Relaxed structures from a DFT study of interstitial H in amorphous In-Ga-Zn oxide (In:Ga:Zn = 2:1:1)

They can include metastable forms and reference structures, such as a clean host or a free molecule. Learned potentials proposed many of the starting structures, and made any amorphous part.

A periodic cell (Ga18HIn36O99Zn18, charge +1), relaxed in HSE06:
172
Lattice="12.996 0 0 0 12.996 0 0 0 12.996" pbc="T T T"
O 3.04 6.348 0.024
O 5.345 8.442 0.096
Zn 4.135 11.713 0.128
O 3.244 1.011 0.22
O 10.992 12.495 0.235
O 10.461 2.218 0.368
In 10.567 6.518 0.388
In 7.389 8.651 0.473
O 8.407 12.586 0.455
O 5.549 12.915 0.845
In 12.117 3.518 1.071
Zn 8.906 3.674 1.113
In 4.847 6.689 1.089
Ga 9.78 0.659 1.226
Zn 6.051 3.8 1.166
O 9.06 7.691 1.172
O 1.081 10.401 1.24
Zn 2.515 4.372 1.435
Ga 2.554 9.073 1.402
O 8.099 1.946 1.463
O 0.631 5.041 1.508
O 10.472 4.738 1.727
O 3.703 10.706 1.833
Zn 7.047 12.057 1.826
O 1.192 7.817 1.875
O 7.092 10.174 1.886
O 1.088 0.363 1.982
In 4.199 1.149 2.08
O 11.58 7.344 2.105
O 6.494 7.453 2.283
O 4.077 5.272 2.429
O 3.819 8.137 2.41
O 7.448 4.457 2.476
In 12.804 9.382 2.623
O 10.864 10.123 2.574
O 5.5 2.615 2.704
O 2.781 2.819 2.659
In 5.346 9.494 2.678
In 2.086 11.742 2.766
O 12.203 2.449 2.903
In 9.87 8.311 2.924
O 10.04 0.359 3.032
In 0.158 6.35 3.194
Ga 7.234 6.113 3.262
In 7.426 2.111 3.428
O 6.83 0.014 3.511
In 1.133 1.867 3.511
Ga 10.152 4.894 3.536
Zn 4.247 3.765 3.689
O 3.316 0.239 3.777
Zn 3.534 6.684 3.757
Zn 10.258 11.479 3.778
Ga 10.816 1.797 3.884
O 9.011 6.315 3.883
O 0.937 10.631 3.969
O 9.562 3.212 4.126
O 11.728 5.281 4.357
O 1.825 6.062 4.43
O 12.909 8.13 4.514
O 5.898 10.093 4.596
Ga 6.852 11.723 4.828
O 6.374 6.487 4.894
O 9.71 8.798 4.889
O 0.942 3.109 5.207
O 8.665 11.525 5.183
O 0.998 0.527 5.338
O 3.636 7.912 5.258
O 4.237 4.478 5.435
O 11.428 11.262 5.41
O 7.308 2.473 5.465
Ga 2.876 0.382 5.62
O 10.909 1.374 5.662
Zn 8.898 7.061 5.753
In 5.568 8.341 5.774
In 0.49 11.517 5.811
In 2.139 4.591 5.895
In 1.633 7.831 5.914
In 11.587 9.054 5.85
Ga 11.811 5.512 6.189
O 2.745 11.63 6.199
O 5.824 12.383 6.221
Zn 12.756 2.047 6.321
Zn 8.901 9.997 6.344
Zn 10.229 12.638 6.285
In 9.246 3.119 6.374
In 6.071 5.067 6.383
In 5.9 1.443 6.557
O 10.725 6.952 6.561
O 7.604 8.493 6.556
O 0.475 6.04 6.732
O 3.801 1.504 6.767
O 8.187 4.973 6.834
O 0.587 9.534 6.802
O 11.183 3.98 6.936
In 4.413 11.267 7.307
O 4.857 9.248 7.584
O 10.463 9.571 7.604
O 5.535 3.528 7.744
O 2.338 4.41 7.926
O 5.96 6.674 7.907
O 2.363 7.421 7.945
O 9.417 12.265 7.951
O 12.669 11.944 8.07
O 12.69 1.964 8.23
H 6.27 3.103 8.228
O 6.993 1.396 8.301
O 9.65 2.403 8.284
Zn 10.555 7.733 8.31
Ga 7.195 8.034 8.28
In 1.105 10.459 8.644
In 3.56 2.999 8.654
Ga 11.343 3.192 8.731
Zn 8.461 5.328 8.733
Ga 3.671 8.382 8.745
In 1.084 5.96 8.759
O 2.292 12.262 8.921
O 8.779 7.287 9.016
In 10.887 11.203 8.985
O 5.104 11.717 9.183
In 0.796 0.596 9.263
In 8.765 0.792 9.284
Zn 5.806 0.446 9.458
O 12.589 4.536 9.531
O 12.104 7.25 9.471
O 7.421 9.347 9.501
Zn 5.38 5.956 9.608
O 2.754 9.698 9.645
O 9.981 4.78 9.798
O 4.858 2 10.014
O 2.081 2.269 10.152
O 7.046 4.954 10.175
O 4.219 4.583 10.268
O 4.463 7.628 10.268
O 12.868 10.098 10.306
Zn 3.397 11.495 10.325
Ga 11.391 5.789 10.509
O 10.279 9.743 10.532
O 10.166 12.667 10.527
O 11.093 2.636 10.622
In 6.574 10.823 10.585
Zn 6.369 3.19 10.675
Ga 8.779 8.466 10.672
Ga 11.794 8.589 10.832
O 7.159 12.795 10.799
O 1.493 5.768 10.868
O 8.166 2.249 10.99
Ga 9.52 3.49 11.096
In 0.728 3.653 11.107
O 0.164 0.078 11.181
O 10.377 7.299 11.398
Ga 3.186 5.356 11.519
O 4.799 10.586 11.591
In 3.751 2.3 11.735
O 7.61 7.438 11.693
Ga 4.237 8.797 11.698
In 11.421 0.987 11.786
Ga 7.422 5.67 11.88
O 8.107 10.011 11.961
In 1.027 10.18 12.081
In 9.624 11.38 12.122
O 2.392 11.777 12.08
O 12.052 5.356 12.263
O 8.934 4.705 12.425
O 12.812 8.38 12.35
O 5.755 2.617 12.531
O 2.589 3.824 12.479
O 2.613 8.885 12.539
In 7.067 0.987 12.614
O 0.167 2.376 12.666
In 1.268 0.469 12.919
O 5.983 5.331 12.953
In 0.904 6.716 12.989

A periodic cell (Ga18HIn36O99Zn18, charge +1), relaxed in r2SCAN:
172
Lattice="12.996 0 0 0 12.996 0 0 0 12.996" pbc="T T T"
O 3.351 1.084 0.065
O 10.389 2.284 0.134
O 2.986 6.273 0.129
O 5.306 8.419 0.134
Zn 4.19 11.655 0.137
O 10.999 12.527 0.302
In 10.47 6.454 0.408
O 8.399 12.617 0.449
In 7.337 8.586 0.508
O 5.587 12.839 0.805
In 12.077 3.552 0.962
In 4.812 6.695 1.149
Ga 9.751 0.735 1.204
Zn 8.742 3.784 1.225
O 8.983 7.619 1.223
O 1.073 10.411 1.183
Zn 5.94 3.892 1.349
Zn 2.53 4.419 1.382
Ga 2.546 9.063 1.434
O 8.191 1.967 1.535
O 0.616 5.039 1.485
O 10.424 4.707 1.758
O 3.706 10.665 1.835
Zn 7.061 11.985 1.794
O 1.117 0.395 1.859
In 4.276 1.187 1.939
O 1.145 7.837 1.865
O 7.098 10.112 1.947
O 11.539 7.365 2.076
O 6.432 7.464 2.402
O 4.162 5.207 2.461
O 3.773 8.109 2.49
O 2.801 2.856 2.573
O 7.402 4.511 2.564
In 12.752 9.415 2.555
O 10.803 10.18 2.556
In 2.072 11.767 2.693
O 12.161 2.443 2.793
In 5.326 9.481 2.786
O 5.509 2.565 2.865
In 9.828 8.354 2.923
O 10.004 0.399 3.033
In 0.154 6.369 3.147
In 1.129 1.908 3.374
Ga 7.234 6.153 3.363
In 7.425 1.952 3.469
O 6.807 12.912 3.485
Ga 10.125 4.899 3.564
O 3.334 0.274 3.65
Zn 4.202 3.689 3.753
Zn 3.616 6.581 3.846
Zn 10.172 11.513 3.801
Ga 10.823 1.826 3.867
O 9.048 6.367 3.899
O 0.926 10.621 3.904
O 9.56 3.226 4.185
O 11.751 5.237 4.323
O 1.811 6.102 4.414
O 12.836 8.123 4.505
O 5.869 10.129 4.702
O 9.623 8.944 4.884
Ga 6.801 11.773 4.927
O 0.912 3.15 5.115
O 6.595 6.552 5.101
O 1.008 0.551 5.197
O 3.678 7.848 5.312
O 8.644 11.633 5.266
O 4.215 4.648 5.379
O 11.434 11.325 5.389
Ga 2.921 0.419 5.474
O 7.313 2.341 5.494
O 10.961 1.429 5.662
Zn 8.773 7.268 5.692
In 11.542 9.136 5.806
In 0.53 11.534 5.754
In 2.107 4.613 5.887
In 1.636 7.865 5.877
In 5.547 8.402 5.933
O 2.741 11.663 6.042
Ga 11.822 5.715 6.066
Zn 12.899 1.927 6.229
O 5.762 12.498 6.297
Zn 10.296 12.694 6.329
In 9.147 2.961 6.369
In 6.063 5.046 6.49
O 10.617 7.016 6.506
Zn 8.9 10.167 6.509
O 3.706 1.567 6.699
In 5.839 1.586 6.734
O 0.452 6.099 6.719
O 7.6 8.649 6.68
O 0.589 9.556 6.747
O 8.187 4.791 7.003
O 11.015 4.301 7.077
In 4.28 11.403 7.379
H 10.313 4.849 7.471
O 10.514 9.582 7.634
O 4.684 9.343 7.655
O 5.503 3.522 7.803
O 2.293 4.486 7.925
O 5.921 6.734 7.94
O 2.252 7.53 7.988
O 12.774 11.977 8.026
O 9.497 12.186 7.974
O 12.768 1.985 8.119
O 9.785 2.268 8.207
Zn 10.549 7.743 8.297
Ga 7.251 7.979 8.348
O 7.092 1.382 8.416
In 3.555 3.05 8.624
In 1.14 10.395 8.604
Ga 11.398 3.069 8.802
In 1.02 6.005 8.775
Ga 3.602 8.397 8.829
O 2.451 12.167 8.787
Zn 8.465 5.258 8.865
O 8.824 7.21 9.044
In 11.012 11.162 9.053
In 0.924 0.576 9.152
O 5.159 11.67 9.24
In 8.877 0.713 9.354
Zn 5.844 0.379 9.546
O 12.584 4.485 9.543
O 12.062 7.181 9.467
Zn 6.649 3.021 9.568
Zn 5.34 5.902 9.605
O 7.439 9.262 9.593
O 2.667 9.661 9.84
O 9.965 4.631 9.916
O 4.923 1.979 9.979
O 2.097 2.224 10.035
O 6.984 4.892 10.129
O 12.797 10.091 10.211
O 4.13 4.575 10.283
O 4.361 7.53 10.322
Zn 3.448 11.481 10.349
Ga 11.348 5.71 10.536
O 11.133 2.476 10.575
O 10.25 9.684 10.574
In 6.616 10.77 10.648
O 10.26 12.569 10.57
Ga 8.779 8.38 10.757
Ga 11.759 8.551 10.82
O 7.25 12.731 10.818
O 8.191 2.208 10.939
O 1.433 5.845 10.898
In 0.806 3.593 11.059
O 0.283 12.991 11.074
Ga 9.617 3.315 11.347
O 10.365 7.239 11.421
Ga 3.143 5.444 11.515
O 4.82 10.518 11.612
In 4.023 2.531 11.737
O 7.576 7.324 11.718
Ga 4.208 8.758 11.723
In 11.55 0.881 11.789
Ga 7.319 5.527 11.868
O 8.121 9.945 12.047
In 1.068 10.162 12.003
O 2.468 11.741 12.07
In 9.629 11.347 12.201
O 11.982 5.27 12.298
O 12.805 8.41 12.311
O 2.55 3.83 12.408
O 8.876 4.678 12.485
In 7.083 1.054 12.564
O 0.166 2.324 12.617
O 2.589 8.806 12.574
In 1.415 0.513 12.795
O 5.753 2.585 12.895
O 5.886 5.318 12.976
In 0.86 6.73 12.983

A periodic cell (Ga18HIn36O99Zn18, charge +1), relaxed in HSE06:
172
Lattice="12.996 0 0 0 12.996 0 0 0 12.996" pbc="T T T"
In 0.861 6.722 0.004
O 3.331 1.133 0.069
O 2.984 6.316 0.091
O 5.321 8.388 0.104
Zn 4.182 11.632 0.133
O 10.391 2.28 0.159
O 10.956 12.526 0.285
In 10.486 6.484 0.421
O 8.372 12.643 0.447
In 7.342 8.583 0.497
O 5.546 12.861 0.803
In 12.069 3.566 0.965
In 4.812 6.686 1.138
Ga 9.738 0.743 1.211
Zn 8.759 3.782 1.241
O 9.012 7.669 1.224
O 1.072 10.406 1.196
Zn 5.97 3.869 1.317
Zn 2.514 4.404 1.391
Ga 2.551 9.064 1.428
O 0.613 5.054 1.491
O 8.196 1.972 1.574
O 10.427 4.729 1.762
O 3.7 10.66 1.84
Zn 7.02 11.996 1.777
O 1.14 0.402 1.863
In 4.23 1.188 1.945
O 1.154 7.842 1.878
O 7.053 10.12 1.896
O 11.552 7.362 2.094
O 4.113 5.226 2.449
O 6.434 7.458 2.382
O 3.787 8.112 2.467
O 2.783 2.844 2.594
O 7.392 4.521 2.554
In 12.782 9.417 2.585
O 10.847 10.17 2.582
In 2.078 11.768 2.685
O 12.167 2.458 2.796
O 5.494 2.558 2.832
In 5.327 9.473 2.774
In 9.861 8.36 2.927
O 10.035 0.403 3.028
In 0.163 6.38 3.16
In 1.115 1.906 3.39
Ga 7.223 6.154 3.361
In 7.382 1.921 3.465
O 6.808 12.89 3.49
Ga 10.134 4.919 3.569
O 3.343 0.251 3.653
Zn 4.208 3.708 3.731
Zn 3.581 6.611 3.827
Zn 10.219 11.528 3.8
Ga 10.824 1.841 3.866
O 9.033 6.369 3.904
O 0.949 10.636 3.906
O 9.589 3.254 4.208
O 11.752 5.274 4.33
O 1.8 6.096 4.435
O 12.863 8.137 4.529
O 5.888 10.102 4.682
O 9.667 8.927 4.882
Ga 6.816 11.751 4.925
O 0.92 3.136 5.128
O 6.535 6.528 5.079
O 1.027 0.539 5.208
O 3.664 7.868 5.303
O 8.656 11.61 5.255
O 4.209 4.611 5.39
O 11.469 11.321 5.398
Ga 2.935 0.409 5.477
O 7.331 2.298 5.484
O 10.972 1.42 5.649
Zn 8.817 7.26 5.696
In 11.569 9.145 5.819
In 0.561 11.524 5.753
In 2.114 4.598 5.883
In 1.642 7.854 5.908
In 5.547 8.382 5.906
Ga 11.833 5.714 6.08
O 2.758 11.667 6.077
Zn 12.893 1.916 6.239
O 5.785 12.474 6.299
Zn 10.316 12.686 6.333
In 9.141 2.978 6.355
In 6.045 5.047 6.496
O 10.639 7.016 6.526
Zn 8.912 10.13 6.469
O 3.742 1.549 6.685
In 5.857 1.569 6.733
O 0.457 6.092 6.735
O 7.604 8.614 6.657
O 0.613 9.569 6.769
O 8.171 4.784 6.997
O 11.021 4.306 7.079
In 4.312 11.376 7.368
H 10.317 4.848 7.466
O 4.706 9.325 7.63
O 10.52 9.59 7.621
O 5.504 3.51 7.794
O 2.284 4.454 7.914
O 5.931 6.723 7.939
O 2.278 7.48 7.984
O 9.506 12.215 7.98
O 12.754 1.976 8.133
O 12.738 11.974 8.069
O 9.773 2.293 8.189
Zn 10.559 7.758 8.311
Ga 7.249 7.979 8.335
O 7.084 1.369 8.418
In 3.562 3.049 8.624
In 1.118 10.43 8.629
Ga 11.39 3.065 8.811
In 1.029 5.974 8.774
Ga 3.604 8.396 8.804
O 2.404 12.191 8.815
Zn 8.462 5.269 8.863
O 8.822 7.222 9.039
In 10.984 11.163 9.054
In 0.901 0.588 9.18
O 5.136 11.672 9.232
In 8.886 0.735 9.337
O 12.065 7.177 9.486
Zn 5.843 0.375 9.55
Zn 6.632 3.017 9.568
O 12.574 4.469 9.567
Zn 5.341 5.91 9.613
O 7.42 9.251 9.591
O 2.674 9.667 9.784
O 9.963 4.645 9.924
O 4.906 1.975 9.978
O 2.095 2.24 10.031
O 6.984 4.893 10.131
O 4.124 4.582 10.277
O 4.363 7.548 10.303
O 12.819 10.093 10.261
Zn 3.424 11.475 10.345
O 10.26 9.668 10.539
O 11.076 2.454 10.57
Ga 11.35 5.712 10.553
In 6.598 10.758 10.63
O 10.238 12.572 10.569
Ga 8.784 8.38 10.75
Ga 11.771 8.55 10.834
O 7.227 12.709 10.826
O 8.179 2.189 10.921
O 1.427 5.811 10.888
O 0.267 0.046 11.105
In 0.827 3.594 11.06
Ga 9.584 3.321 11.327
O 10.37 7.248 11.436
Ga 3.137 5.442 11.511
O 4.816 10.511 11.601
In 4.031 2.543 11.735
O 7.603 7.316 11.73
Ga 4.21 8.75 11.716
In 11.525 0.893 11.802
Ga 7.318 5.524 11.87
O 8.127 9.946 12.027
In 1.059 10.168 12.036
O 2.451 11.756 12.079
In 9.583 11.38 12.185
O 11.97 5.291 12.321
O 12.821 8.389 12.321
O 2.571 3.84 12.418
In 7.064 1.038 12.543
O 8.853 4.649 12.485
O 0.156 2.359 12.615
O 2.6 8.846 12.569
In 1.412 0.542 12.801
O 5.783 2.59 12.841
O 5.88 5.316 12.971

A periodic cell (Ga18HIn36O99Zn18, charge +1), relaxed in r2SCAN:
172
Lattice="12.996 0 0 0 12.996 0 0 0 12.996" pbc="T T T"
O 3.335 0.992 0.113
O 3.01 6.242 0.157
O 5.342 8.456 0.191
Zn 4.156 11.729 0.164
O 11.027 12.453 0.236
O 10.472 2.188 0.299
In 10.506 6.446 0.381
In 7.401 8.581 0.507
O 8.426 12.55 0.471
O 5.606 12.829 0.89
In 12.134 3.502 1.004
Zn 8.902 3.611 1.075
In 4.84 6.69 1.146
Ga 9.809 0.631 1.215
O 1.057 10.393 1.214
Zn 6.002 3.845 1.273
O 8.966 7.494 1.272
Zn 2.55 4.441 1.398
O 8.179 1.886 1.514
O 0.631 5.027 1.498
Ga 2.533 9.07 1.472
O 10.474 4.674 1.7
O 3.68 10.695 1.843
O 1.06 0.403 1.888
O 1.16 7.815 1.886
O 7.164 10.123 1.95
Zn 7.112 12.017 1.877
In 4.299 1.201 1.977
O 11.554 7.322 2.076
O 7.499 4.408 2.438
O 6.491 7.442 2.355
O 4.182 5.253 2.497
O 3.808 8.135 2.505
O 2.818 2.871 2.565
In 12.753 9.395 2.59
O 10.767 10.063 2.634
In 5.348 9.524 2.681
In 2.04 11.783 2.711
O 12.194 2.467 2.881
O 5.529 2.604 2.867
O 10.08 0.305 3.026
In 9.841 8.225 2.979
Ga 7.345 6.068 3.146
In 0.168 6.349 3.174
In 1.165 1.91 3.417
O 6.881 0.027 3.537
In 7.475 2.099 3.483
Ga 10.22 4.795 3.507
O 3.266 0.342 3.679
Zn 4.214 3.72 3.739
Zn 3.622 6.636 3.845
Zn 10.177 11.467 3.787
Ga 10.856 1.736 3.877
O 9.066 6.205 3.894
O 0.899 10.647 3.932
O 9.579 3.149 4.114
O 11.763 5.25 4.352
O 1.841 6.106 4.422
O 12.849 8.131 4.491
O 5.769 10.282 4.596
O 6.437 6.382 4.86
Ga 6.792 11.847 4.938
O 9.592 8.614 4.991
O 0.94 0.576 5.247
O 0.977 3.144 5.161
O 8.616 11.5 5.23
H 6.909 7.142 5.254
O 4.226 4.587 5.414
O 3.623 7.863 5.358
O 11.391 11.236 5.386
Ga 2.841 0.463 5.506
O 7.352 2.506 5.54
O 10.909 1.344 5.669
Zn 9.105 6.755 5.818
In 11.538 9.062 5.836
In 0.473 11.549 5.783
In 2.141 4.628 5.918
In 1.58 7.848 5.906
In 5.237 8.854 6.01
O 2.702 11.696 6.053
Ga 11.893 5.464 6.18
Zn 12.79 2.045 6.261
Zn 8.796 9.913 6.315
Zn 10.213 12.602 6.281
In 9.281 3.09 6.358
O 5.794 12.524 6.352
In 6.007 5.063 6.508
O 7.303 8.592 6.52
O 10.863 6.925 6.619
In 5.898 1.618 6.734
O 0.529 6.037 6.729
O 3.735 1.471 6.805
O 8.25 5.116 6.791
O 0.546 9.541 6.771
O 11.213 3.954 6.915
In 4.159 11.682 7.501
O 10.403 9.561 7.59
O 5.551 3.528 7.819
O 4.47 9.567 7.774
O 5.851 6.727 7.928
O 2.372 4.51 7.96
O 2.223 7.588 8.037
O 12.744 11.952 8.012
O 9.476 12.258 7.972
O 12.713 1.956 8.169
O 9.644 2.427 8.289
Zn 10.584 7.756 8.332
Ga 7.176 7.998 8.254
O 7.062 1.376 8.451
In 1.076 10.38 8.632
In 3.585 3.047 8.655
Ga 11.37 3.167 8.719
Zn 8.522 5.339 8.725
In 1.069 6.009 8.798
O 2.398 12.171 8.83
O 8.782 7.293 8.949
Ga 3.52 8.472 8.934
In 10.945 11.167 8.997
In 0.877 0.587 9.168
In 8.873 0.752 9.334
O 5.091 11.756 9.342
O 12.612 4.525 9.527
O 12.103 7.237 9.492
O 7.337 9.269 9.533
Zn 5.875 0.419 9.638
Zn 6.652 3.047 9.593
Zn 5.347 5.945 9.623
O 10 4.754 9.803
O 4.924 2.013 10.01
O 2.538 9.682 9.968
O 2.11 2.225 10.057
O 7.059 4.932 10.061
O 12.73 10.131 10.242
O 4.179 4.605 10.299
O 4.394 7.614 10.346
Zn 3.391 11.492 10.416
Ga 11.399 5.761 10.52
O 10.196 9.697 10.514
O 10.244 12.608 10.54
O 11.106 2.575 10.578
Ga 8.723 8.404 10.683
In 6.57 10.775 10.652
Ga 11.725 8.588 10.841
O 8.164 2.232 10.938
O 1.474 5.838 10.92
O 7.267 12.719 10.876
In 0.799 3.603 11.05
O 0.242 0.041 11.082
Ga 9.542 3.437 11.104
O 10.342 7.268 11.401
Ga 3.17 5.399 11.551
O 7.573 7.336 11.697
O 4.793 10.546 11.665
In 11.497 0.931 11.77
In 3.967 2.442 11.763
Ga 7.345 5.538 11.829
Ga 4.224 8.78 11.792
O 8.099 9.929 12.003
In 1.066 10.123 12.008
In 9.611 11.346 12.13
O 2.406 11.734 12.109
O 12.028 5.321 12.273
O 12.792 8.407 12.323
O 2.562 3.8 12.427
O 8.914 4.665 12.411
In 7.108 1.025 12.629
O 0.176 2.337 12.604
O 2.595 8.776 12.622
In 1.354 0.495 12.827
O 5.719 2.526 12.887
O 5.921 5.316 12.954
In 0.873 6.728 12.991

A periodic cell (Ga18HIn36O99Zn18, charge +1), relaxed in HSE06:
172
Lattice="12.996 0 0 0 12.996 0 0 0 12.996" pbc="T T T"
In 0.873 6.716 0.007
O 3.328 1.016 0.11
O 3.01 6.271 0.125
O 5.351 8.424 0.174
Zn 4.146 11.717 0.164
O 10.997 12.445 0.209
O 10.495 2.17 0.333
In 10.526 6.474 0.391
In 7.403 8.574 0.501
O 8.415 12.556 0.476
O 5.578 12.846 0.895
In 12.141 3.506 1.012
Zn 8.933 3.596 1.073
In 4.842 6.676 1.143
Ga 9.811 0.618 1.22
Zn 6.044 3.818 1.245
O 1.049 10.378 1.226
O 9.002 7.548 1.266
Zn 2.542 4.43 1.404
O 8.183 1.882 1.525
O 0.632 5.035 1.505
Ga 2.534 9.066 1.469
O 10.489 4.683 1.692
O 3.667 10.691 1.845
O 1.076 0.407 1.878
O 1.167 7.812 1.898
O 7.123 10.124 1.912
Zn 7.085 12.022 1.872
In 4.272 1.201 1.983
O 11.568 7.313 2.097
O 6.499 7.415 2.337
O 7.504 4.4 2.439
O 4.129 5.274 2.49
O 3.821 8.14 2.49
O 2.812 2.857 2.578
In 12.775 9.388 2.618
In 5.34 9.526 2.667
O 10.802 10.044 2.67
In 2.031 11.781 2.694
O 5.524 2.599 2.842
O 12.21 2.473 2.885
O 10.11 0.301 3.021
In 9.867 8.218 2.989
Ga 7.354 6.057 3.149
In 0.179 6.354 3.187
In 1.165 1.901 3.423
O 6.889 0.023 3.541
In 7.459 2.088 3.475
Ga 10.241 4.795 3.499
O 3.265 0.321 3.668
Zn 4.227 3.741 3.719
Zn 3.597 6.666 3.843
Zn 10.208 11.469 3.793
Ga 10.861 1.743 3.871
O 9.08 6.197 3.877
O 0.916 10.655 3.929
O 9.6 3.159 4.117
O 11.774 5.26 4.356
O 1.834 6.113 4.448
O 12.861 8.139 4.518
O 5.769 10.292 4.568
O 6.464 6.36 4.864
Ga 6.8 11.848 4.941
O 9.6 8.592 4.994
O 0.954 0.556 5.242
O 1.009 3.119 5.17
H 6.873 7.155 5.248
O 8.623 11.492 5.223
O 4.229 4.589 5.412
O 3.61 7.899 5.359
O 11.417 11.23 5.397
Ga 2.853 0.448 5.495
O 7.381 2.45 5.53
O 10.925 1.342 5.655
Zn 9.121 6.717 5.805
In 11.539 9.066 5.843
In 0.497 11.532 5.78
In 2.149 4.618 5.912
In 1.579 7.841 5.939
In 5.198 8.925 6.002
O 2.711 11.694 6.068
Ga 11.898 5.464 6.186
Zn 12.798 2.028 6.26
In 9.283 3.098 6.349
Zn 8.788 9.893 6.293
Zn 10.231 12.601 6.281
O 5.805 12.507 6.363
In 5.991 5.078 6.52
O 7.248 8.627 6.518
O 10.866 6.919 6.624
In 5.916 1.602 6.734
O 0.532 6.023 6.742
O 3.764 1.439 6.79
O 8.242 5.098 6.786
O 0.558 9.549 6.793
O 11.21 3.958 6.914
In 4.146 11.714 7.523
O 10.405 9.565 7.58
O 5.551 3.516 7.799
O 4.44 9.592 7.771
O 2.369 4.484 7.945
O 5.867 6.714 7.936
O 2.236 7.548 8.043
O 12.716 11.949 8.046
O 9.483 12.276 7.971
O 12.713 1.954 8.171
Ga 7.161 8.016 8.243
O 9.644 2.438 8.273
Zn 10.585 7.76 8.333
O 7.06 1.365 8.455
In 3.596 3.055 8.661
Ga 11.372 3.165 8.716
Zn 8.517 5.359 8.724
In 1.044 10.403 8.657
In 1.077 5.976 8.797
O 2.369 12.184 8.837
O 8.769 7.314 8.935
Ga 3.5 8.485 8.927
In 10.919 11.166 8.996
In 0.864 0.597 9.181
In 8.884 0.771 9.314
O 5.067 11.774 9.358
O 12.606 4.513 9.542
O 12.096 7.237 9.504
O 7.311 9.264 9.544
Zn 6.641 3.046 9.592
Zn 5.352 5.965 9.639
Zn 5.887 0.423 9.657
O 10.001 4.772 9.802
O 2.515 9.687 9.948
O 4.912 2.015 10.008
O 2.11 2.237 10.046
O 7.06 4.931 10.066
O 4.176 4.619 10.287
O 4.392 7.64 10.33
O 12.736 10.135 10.288
Zn 3.365 11.483 10.42
Ga 11.402 5.765 10.532
O 10.197 9.693 10.495
O 10.223 12.614 10.534
O 11.07 2.564 10.573
Ga 8.718 8.408 10.681
In 6.55 10.768 10.652
O 8.162 2.214 10.916
O 1.47 5.796 10.911
Ga 11.727 8.587 10.851
O 7.247 12.698 10.902
In 0.819 3.599 11.044
O 0.233 0.098 11.096
Ga 9.514 3.446 11.066
O 10.342 7.28 11.413
Ga 3.167 5.389 11.548
O 7.59 7.327 11.705
O 4.784 10.538 11.665
In 11.475 0.94 11.773
In 3.984 2.444 11.766
Ga 7.349 5.533 11.834
Ga 4.224 8.771 11.796
O 8.099 9.928 11.994
In 1.058 10.118 12.033
In 9.574 11.366 12.109
O 2.38 11.743 12.117
O 12.026 5.354 12.287
O 12.808 8.384 12.324
O 2.592 3.797 12.434
O 8.899 4.635 12.401
In 7.107 1.011 12.631
O 0.178 2.372 12.601
O 2.601 8.802 12.624
In 1.355 0.524 12.823
O 5.752 2.523 12.843
O 5.924 5.311 12.956
